Relaxed surfaces of TeZr3O8 (P21/c)

Miller indices refer to the conventional cell with roughly a = 21.9 Å, b = 5.2 Å, c = 5.4 Å, beta = 99.2°. A slab's termination, or an adsorbate's site, needn't be the most stable one. Unless it was free, the lattice is the bulk crystal's, which may come from another functional.

A (100) slab (32 O, 4 Te and 12 Zr atoms), relaxed in r2SCAN:
48
Lattice="5.1073 0 0 0 5.4045 0 0 0 34.292" pbc="T T F"
O 1.735 1.327 7.537
O 0.819 4.03 7.537
Te 0.101 0.392 8.11
Te 2.452 3.094 8.11
O 4.098 1.937 9.323
O 3.563 4.639 9.323
O 0.911 0.005 9.791
O 1.642 2.707 9.791
Zr 2.756 0.858 10.648
Zr 4.905 3.56 10.648
O 3.655 2.453 11.807
O 4.006 5.156 11.807
O 1.489 1.149 12.266
O 1.064 3.851 12.266
Zr 0.197 0.049 13.411
Zr 2.357 2.751 13.411
O 3.846 1.285 14.365
O 3.815 3.987 14.365
O 1.268 1.537 14.801
O 1.285 4.239 14.801
Zr 2.76 0.069 15.747
Zr 4.901 2.771 15.747
O 3.565 1.724 16.874
O 4.096 4.427 16.874
O 1.542 0.235 17.418
O 1.012 2.938 17.418
Zr 2.347 1.891 18.545
Zr 0.207 4.593 18.545
O 3.839 0.423 19.491
O 3.822 3.125 19.491
O 1.262 0.675 19.927
O 1.292 3.377 19.927
Zr 4.91 1.911 20.881
Zr 2.751 4.613 20.881
O 3.618 0.811 22.026
O 4.043 3.513 22.026
O 1.102 2.209 22.485
O 1.452 4.911 22.485
Zr 2.351 1.102 23.644
Zr 0.202 3.804 23.644
O 4.196 1.955 24.501
O 3.465 4.657 24.501
O 1.01 0.023 24.969
O 1.544 2.725 24.969
Te 5.006 1.568 26.182
Te 2.655 4.27 26.182
O 3.372 0.632 26.755
O 4.289 3.335 26.755
